Relaxed structures from a DFT study of the aqueous oxidation of the Ga-As bond of GaCl2(H2O)-AsH2 (a cluster model of GaAs) by H2O2; 3 further explicit waters, multistep oxidation

They can include metastable forms and fragments. Learned potentials proposed many of the starting structures.

The reactants' complex (1 As, 2 Cl, 1 Ga, 12 H and 6 O atoms, singlet), relaxed in B3LYP-D4 in a continuum of water:
22
pbc="F F F"
O -0.667 -1.36 0.899
Ga -1.089 0.402 1.701
Cl 0.416 0.417 3.392
Cl -3.085 -0.077 2.6
As -0.889 2.179 0.059
O 1.865 -1.361 0.067
O 2.082 -1.341 -1.355
O -2.041 -1.753 -1.292
O -0.126 -0.13 -2.404
O 2.599 1.025 0.991
H 0.273 -1.4 0.553
H -1.257 -1.554 0.099
H -0.208 3.137 1.026
H -2.282 2.732 0.332
H 2.21 -0.472 0.376
H 1.266 -0.899 -1.713
H -2.911 -1.323 -1.276
H -1.469 -1.164 -1.84
H -0.038 0.078 -3.348
H -0.258 0.731 -1.958
H 3.525 1.094 1.27
H 2.085 1.04 1.82

The products' complex (1 As, 2 Cl, 1 Ga, 12 H and 6 O atoms, singlet), relaxed in B3LYP-D4 in a continuum of water:
22
pbc="F F F"
O -0.673 1.074 -1.33
Ga 0.362 -0.338 -1.932
Cl 2.084 0.327 -3.142
Cl -0.837 -1.856 -2.996
As 2.035 -2.687 -0.087
O 1.009 -1.122 -0.332
O -1.334 -0.301 2.737
O 1.096 0.328 1.712
O 0.614 2.691 0.43
O -2.61 0.184 0.38
H -1.082 1.56 -2.063
H -1.926 0.504 -0.261
H 1.047 -3.571 -0.839
H 2.888 -2.473 -1.335
H 1.053 -0.508 0.522
H -1.692 0.311 3.397
H 0.992 1.244 1.349
H 0.238 0.135 2.173
H 0.154 2.179 -0.284
H 1.394 3.077 0.004
H -1.853 -0.128 1.909
H -2.958 -0.631 -0.013

An intermediate (1 As, 2 Cl, 1 Ga, 12 H and 6 O atoms, singlet), relaxed in B3LYP-D4 in a continuum of water:
22
pbc="F F F"
O -1.46 1.003 -0.847
Ga -0.501 2.026 0.339
Cl -1.405 2.062 2.382
Cl -0.375 4.085 -0.466
As 1.828 1.13 0.555
O 1.865 -0.628 0.852
O -0.335 -1.166 2.536
O -1.687 -1.599 0.195
O 0.715 -1.864 -1.172
O 0.275 0.311 -2.816
H -1.64 0.107 -0.484
H -0.413 0.624 -2.169
H 2.639 1.608 1.721
H 2.727 1.327 -0.633
H 0.504 -0.99 2.054
H -0.652 -0.282 2.79
H -1.31 -1.521 1.108
H -2.467 -2.169 0.268
H 1.464 -1.111 0.058
H -0.183 -1.927 -0.775
H 0.62 -1.158 -1.857
H -0.208 0.131 -3.636

An intermediate (1 As, 2 Cl, 1 Ga, 12 H and 6 O atoms, singlet), relaxed in B3LYP-D4 in a continuum of water:
22
pbc="F F F"
O 1.631 -0.486 -0.819
Ga 1.756 1.198 0.107
Cl 1.757 2.732 -1.485
Cl 3.715 1.113 1.14
As -0.134 1.358 1.673
O -0.243 -0.556 -2.577
O 1.048 -2.412 0.792
O -1.973 1.187 -1.521
O -1.61 0.743 1.045
O -1.573 -1.892 0.927
H -0.902 0.12 -2.248
H 1.442 -1.265 -0.182
H 0.167 0.62 2.952
H -0.371 2.774 2.13
H 0.048 -0.239 -3.446
H 1.446 -2.259 1.662
H -1.705 2.1 -1.702
H 0.907 -0.518 -1.544
H -1.828 1.061 -0.531
H -2.033 -2.223 1.712
H -1.611 -0.888 0.997
H 0.067 -2.267 0.918

A reactant or product on its own (1 As, 2 Cl, 1 Ga, 4 H and 2 O atoms, singlet), relaxed in B3LYP-D4 in a continuum of water:
10
pbc="F F F"
O -0.013 2.545 0.449
Ga 0.526 0.933 -0.221
Cl 0.377 0.95 -2.417
Cl 2.46 0.153 0.489
O -0.776 -0.364 0.421
As -1.005 -2.228 0.031
H -1.614 0.03 0.719
H 0.171 2.62 1.398
H 0.392 -2.559 0.539
H -0.518 -2.08 -1.407
